Relaxed structures: I4/mmm BaO2(001) on Fddd Sc2S3(001)

8 cells of BaO2(001) on 3 of Sc2S3(001), with [010] along [100]; the film is strained by +2.7% and −2.6% in the plane and +0.2% along its normal. The learned potential PET-MAD placed the film on the substrate, for up to three pairs of terminations. DFT then relaxed up to 6 Å on each side of the interface, with the rest of the substrate held and the rest of the film rigid, and the same atoms of each slab alone.

The interface (48 Ba, 96 O, 72 S and 48 Sc atoms), relaxed in r2SCAN+rVV10:
264
Lattice="-4.2809 6.0181 0 -10.5499 -12.0362 0 0 0 56" pbc="T T F"
S -10.721 -7.605 7.488
S -12.572 -4.429 7.492
S -6.202 -4.429 7.492
S -8.631 -1.587 7.488
S -2.26 -1.587 7.488
S -4.112 1.589 7.492
Sc -12.691 -9.023 7.753
Sc -10.602 -3.004 7.753
Sc -4.231 -3.004 7.753
Sc -9.508 -9.026 9.228
Sc -7.418 -3.007 9.228
Sc -5.329 3.011 9.228
Sc -11.646 -6.016 9.265
Sc -5.276 -6.016 9.265
Sc -3.186 0.002 9.265
S -13.748 -7.52 9.358
S -7.378 -7.52 9.358
S -9.549 -4.514 9.357
S -5.288 -1.502 9.358
S -7.459 1.504 9.357
S -1.088 1.504 9.357
S -10.591 -7.589 11.093
S -12.699 -4.445 11.093
S -6.329 -4.445 11.093
S -8.501 -1.571 11.093
S -2.131 -1.571 11.093
S -4.239 1.573 11.093
Sc -10.601 -3.009 11.209
Sc -4.231 -3.009 11.209
Sc -2.141 3.01 11.209
S -11.62 -10.465 13.029
Sc -9.505 -9.027 12.97
S -7.39 -7.589 13.029
S -9.531 -4.447 13.029
Sc -7.415 -3.009 12.97
S -5.3 -1.571 13.029
S -7.441 1.571 13.029
Sc -5.326 3.009 12.97
S -3.211 4.447 13.029
S -10.542 -7.57 14.815
Sc -8.46 -6.018 14.762
S -12.749 -4.467 14.815
S -6.379 -4.466 14.815
S -8.452 -1.552 14.815
S -2.082 -1.552 14.815
Sc -6.371 0 14.762
Sc 0 0 14.762
S -4.289 1.552 14.815
Sc -10.601 -3.009 14.868
Sc -4.23 -3.009 14.868
Sc -2.14 3.009 14.868
S -11.557 -10.554 16.602
S -7.453 -7.501 16.602
S -9.468 -4.535 16.602
S -5.363 -1.483 16.602
S -7.378 1.483 16.602
S -3.273 4.535 16.602
Sc -9.505 -9.027 16.661
Sc -7.415 -3.009 16.661
Sc -5.326 3.009 16.661
S -10.512 -7.545 18.542
Sc -8.46 -6.018 18.483
S -12.778 -4.492 18.542
S -6.408 -4.492 18.542
S -8.423 -1.527 18.542
S -2.052 -1.526 18.542
Sc -6.371 0 18.483
Sc 0 0 18.483
S -4.318 1.527 18.542
S -7.423 -7.476 20.329
Sc -11.646 -6.018 20.276
Sc -5.275 -6.018 20.276
S -9.497 -4.561 20.329
S -5.334 -1.457 20.329
Sc -3.185 0 20.276
S -7.407 1.457 20.329
S -1.037 1.457 20.329
S -3.244 4.561 20.329
Sc -9.505 -9.027 20.381
Sc -7.415 -3.009 20.381
Sc -5.326 3.009 20.381
S -10.575 -7.456 22.115
S -12.716 -4.58 22.115
S -6.345 -4.58 22.115
S -8.486 -1.438 22.115
S -2.115 -1.438 22.115
S -4.255 1.438 22.115
Sc -8.46 -6.018 22.174
Sc -6.371 0 22.174
Sc 0 0 22.174
S -7.365 -7.476 24.008
Sc -11.648 -6.035 23.971
S -9.544 -4.585 24.019
S -5.285 -1.446 24.015
Sc -9.551 -0.018 23.953
Sc -3.179 -0.002 23.972
S -7.46 1.437 24.013
S -13.763 -7.442 24.081
S -1.092 1.447 24.075
S -10.554 -7.558 25.79
Sc -8.398 -6.021 25.837
Sc -4.26 -3.064 25.779
Sc -10.596 -3.033 25.8
S -2.124 -1.556 25.788
S -8.493 -1.515 25.792
Sc -10.524 -11.994 25.939
S -12.622 -4.565 25.893
S -6.269 -4.615 25.87
Sc -6.354 0 25.854
S -4.224 1.414 25.895
Sc -2.185 2.993 25.891
S -9.491 -4.485 27.532
S -5.337 -1.564 27.531
S -7.303 -7.485 27.586
Sc -11.426 -6.107 27.551
Sc -3.186 -0.247 27.552
Sc -9.46 -0.143 27.583
S -7.542 1.464 27.584
S -13.613 -7.39 27.656
S -1.277 1.43 27.66
O -10.732 -6.61 29.405
O -2.938 -1.064 29.406
O -8.993 -0.792 29.588
O -6.731 -3.994 29.942
O -12.085 -3.244 30.058
O -5.681 1.31 30.056
O -13.085 -8.454 30.219
O -0.426 0.545 30.215
Ba -9.451 -3.491 30.492
Ba -6.308 -1.259 30.489
Ba -10.488 -8.953 30.571
Ba -7.373 -6.604 30.647
O -10.034 -6.158 30.613
O -3.596 -1.579 30.61
Ba -5.093 3.947 30.574
Ba -4.053 -4.241 30.651
Ba -12.74 -5.849 30.916
Ba -3.004 1.08 30.915
O -8.98 -0.827 31.069
O -6.768 -3.942 31.429
O -12.035 -3.197 31.539
O -5.741 1.276 31.537
O -13.008 -8.463 31.694
O -0.447 0.47 31.69
O -10.409 -8.777 33.411
O -7.296 -6.568 33.404
O -12.51 -5.827 33.433
O -4.111 -4.302 33.405
O -9.408 -3.582 33.4
O -6.238 -1.328 33.4
O -3.101 0.865 33.433
O -5.285 3.931 33.411
Ba -6.766 -3.942 34.079
Ba -12.077 -3.196 34.118
Ba -5.729 1.32 34.117
Ba -9.936 -6.215 34.237
Ba -3.579 -1.692 34.238
Ba -8.899 -0.942 34.17
Ba -0.413 0.564 34.183
Ba -2.556 3.57 34.185
O -10.449 -8.841 34.895
O -7.276 -6.584 34.895
O -12.589 -5.832 34.895
O -4.104 -4.327 34.895
O -9.416 -3.575 34.895
O -6.244 -1.318 34.895
O -3.071 0.939 34.895
O -5.212 3.948 34.895
O -9.932 -6.207 36.816
O -6.759 -3.951 36.816
O -12.072 -3.198 36.816
O -3.587 -1.694 36.816
O -8.9 -0.941 36.816
O -0.414 0.563 36.816
O -5.727 1.315 36.816
O -2.554 3.572 36.816
Ba -10.448 -8.84 37.562
Ba -7.275 -6.583 37.562
Ba -12.588 -5.831 37.562
Ba -4.103 -4.326 37.562
Ba -9.416 -3.574 37.562
Ba -6.243 -1.317 37.562
Ba -3.07 0.94 37.562
Ba -5.211 3.949 37.562
O -9.933 -6.208 38.307
O -6.76 -3.951 38.307
O -12.073 -3.199 38.307
O -3.587 -1.694 38.307
O -8.9 -0.942 38.307
O -0.415 0.563 38.307
O -5.728 1.315 38.307
O -2.555 3.572 38.307
O -10.448 -8.84 40.229
O -7.275 -6.583 40.229
O -12.588 -5.831 40.229
O -4.103 -4.327 40.229
O -9.416 -3.574 40.229
O -6.243 -1.318 40.229
O -3.07 0.939 40.229
O -5.211 3.948 40.229
Ba -9.932 -6.207 40.974
Ba -6.759 -3.95 40.974
Ba -12.072 -3.198 40.974
Ba -3.586 -1.693 40.974
Ba -8.899 -0.941 40.974
Ba -0.414 0.564 40.974
Ba -5.727 1.316 40.974
Ba -2.554 3.573 40.974
O -10.449 -8.841 41.72
O -7.276 -6.584 41.72
O -12.589 -5.832 41.72
O -4.104 -4.327 41.72
O -9.416 -3.575 41.72
O -6.244 -1.318 41.72
O -3.071 0.939 41.72
O -5.212 3.948 41.72
O -9.932 -6.207 43.642
O -6.759 -3.951 43.642
O -12.072 -3.198 43.642
O -3.587 -1.694 43.642
O -8.9 -0.941 43.642
O -0.414 0.563 43.642
O -5.727 1.315 43.642
O -2.554 3.572 43.642
Ba -10.452 -8.844 44.376
Ba -7.279 -6.587 44.376
Ba -12.592 -5.835 44.376
Ba -4.107 -4.33 44.376
Ba -9.42 -3.578 44.376
Ba -6.247 -1.321 44.376
Ba -3.074 0.935 44.376
Ba -5.215 3.945 44.376
O -9.936 -6.206 45.121
O -6.763 -3.949 45.121
O -12.076 -3.197 45.121
O -3.591 -1.692 45.121
O -8.904 -0.94 45.121
O -0.418 0.565 45.121
O -5.731 1.317 45.121
O -2.559 3.573 45.121
O -10.452 -8.847 47.017
O -7.28 -6.59 47.017
O -12.593 -5.838 47.017
O -4.107 -4.333 47.017
O -9.42 -3.581 47.017
O -6.248 -1.324 47.017
O -3.075 0.933 47.017
O -5.215 3.942 47.017
Ba -9.936 -6.219 47.754
Ba -6.763 -3.962 47.754
Ba -12.076 -3.21 47.754
Ba -3.591 -1.706 47.754
Ba -8.904 -0.953 47.754
Ba -0.418 0.551 47.754
Ba -5.731 1.303 47.754
Ba -2.558 3.56 47.754
O -10.453 -8.851 48.512
O -7.28 -6.594 48.512
O -12.593 -5.842 48.512
O -4.107 -4.337 48.512
O -9.421 -3.585 48.512
O -6.248 -1.328 48.512
O -3.075 0.929 48.512
O -5.216 3.938 48.512

The strained slab of I4/mmm BaO2(001) alone (48 Ba and 96 O atoms), relaxed in r2SCAN+rVV10:
144
Lattice="-4.2809 6.0181 0 -10.5499 -12.0362 0 0 0 32" pbc="T T F"
O -9.922 -6.227 6.743
O -6.75 -3.97 6.743
O -12.063 -3.218 6.743
O -3.577 -1.713 6.743
O -8.89 -0.961 6.743
O -0.405 0.543 6.743
O -5.717 1.296 6.743
O -2.545 3.552 6.744
Ba -10.438 -8.86 7.514
Ba -7.265 -6.603 7.514
Ba -12.579 -5.851 7.515
Ba -4.093 -4.346 7.514
Ba -9.406 -3.594 7.514
Ba -6.233 -1.337 7.515
Ba -3.061 0.92 7.515
Ba -5.201 3.928 7.515
O -9.922 -6.226 8.233
O -6.75 -3.969 8.233
O -12.063 -3.217 8.233
O -3.578 -1.713 8.233
O -8.891 -0.96 8.233
O -0.405 0.545 8.233
O -5.718 1.297 8.233
O -2.545 3.554 8.233
O -10.438 -8.855 10.149
O -7.266 -6.599 10.149
O -12.579 -5.846 10.15
O -4.093 -4.342 10.149
O -9.406 -3.589 10.149
O -6.234 -1.333 10.149
O -3.061 0.924 10.149
O -5.201 3.933 10.149
Ba -9.921 -6.224 10.886
Ba -6.749 -3.967 10.886
Ba -12.062 -3.214 10.886
Ba -3.576 -1.71 10.886
Ba -8.889 -0.958 10.886
Ba -0.404 0.547 10.887
Ba -5.717 1.299 10.886
Ba -2.544 3.556 10.886
O -10.437 -8.855 11.627
O -7.264 -6.598 11.627
O -12.577 -5.846 11.627
O -4.092 -4.342 11.627
O -9.405 -3.589 11.627
O -6.232 -1.333 11.627
O -3.059 0.924 11.627
O -5.2 3.933 11.627
O -9.92 -6.222 13.549
O -6.747 -3.965 13.549
O -12.06 -3.213 13.549
O -3.575 -1.708 13.549
O -8.888 -0.956 13.549
O -0.402 0.549 13.549
O -5.715 1.301 13.549
O -2.542 3.558 13.549
Ba -10.436 -8.854 14.294
Ba -7.263 -6.597 14.294
Ba -12.576 -5.845 14.294
Ba -4.091 -4.341 14.294
Ba -9.404 -3.588 14.294
Ba -6.231 -1.331 14.294
Ba -3.058 0.925 14.294
Ba -5.199 3.934 14.294
O -9.921 -6.222 15.04
O -6.748 -3.966 15.04
O -12.061 -3.213 15.04
O -3.575 -1.709 15.04
O -8.889 -0.956 15.04
O -0.403 0.548 15.04
O -5.716 1.3 15.04
O -2.543 3.557 15.04
O -10.436 -8.855 16.961
O -7.263 -6.598 16.961
O -12.576 -5.846 16.961
O -4.091 -4.341 16.961
O -9.404 -3.589 16.961
O -6.231 -1.332 16.961
O -3.059 0.925 16.961
O -5.199 3.934 16.961
Ba -9.92 -6.221 17.707
Ba -6.747 -3.964 17.707
Ba -12.06 -3.212 17.707
Ba -3.575 -1.708 17.707
Ba -8.888 -0.955 17.707
Ba -0.402 0.549 17.707
Ba -5.715 1.301 17.707
Ba -2.542 3.558 17.707
O -10.437 -8.855 18.453
O -7.264 -6.598 18.453
O -12.577 -5.846 18.453
O -4.092 -4.342 18.453
O -9.405 -3.589 18.453
O -6.232 -1.333 18.453
O -3.059 0.924 18.453
O -5.2 3.933 18.453
O -9.92 -6.222 20.374
O -6.747 -3.965 20.374
O -12.06 -3.213 20.374
O -3.575 -1.708 20.374
O -8.888 -0.956 20.374
O -0.402 0.549 20.374
O -5.715 1.301 20.374
O -2.542 3.558 20.374
Ba -10.44 -8.859 21.108
Ba -7.267 -6.602 21.108
Ba -12.58 -5.849 21.108
Ba -4.095 -4.345 21.108
Ba -9.408 -3.593 21.108
Ba -6.235 -1.336 21.108
Ba -3.062 0.921 21.108
Ba -5.203 3.93 21.108
O -9.924 -6.22 21.853
O -6.751 -3.964 21.853
O -12.065 -3.211 21.853
O -3.579 -1.707 21.853
O -8.892 -0.955 21.853
O -0.406 0.55 21.853
O -5.719 1.302 21.853
O -2.547 3.559 21.853
O -10.441 -8.861 23.75
O -7.268 -6.604 23.75
O -12.581 -5.852 23.75
O -4.095 -4.348 23.75
O -9.408 -3.595 23.75
O -6.236 -1.339 23.75
O -3.063 0.918 23.75
O -5.204 3.927 23.75
Ba -9.924 -6.234 24.486
Ba -6.751 -3.977 24.486
Ba -12.064 -3.225 24.486
Ba -3.579 -1.72 24.486
Ba -8.892 -0.968 24.486
Ba -0.406 0.537 24.486
Ba -5.719 1.289 24.486
Ba -2.547 3.546 24.486
O -10.441 -8.865 25.244
O -7.268 -6.609 25.244
O -12.581 -5.856 25.244
O -4.096 -4.352 25.244
O -9.409 -3.6 25.244
O -6.236 -1.343 25.244
O -3.063 0.914 25.244
O -5.204 3.923 25.244
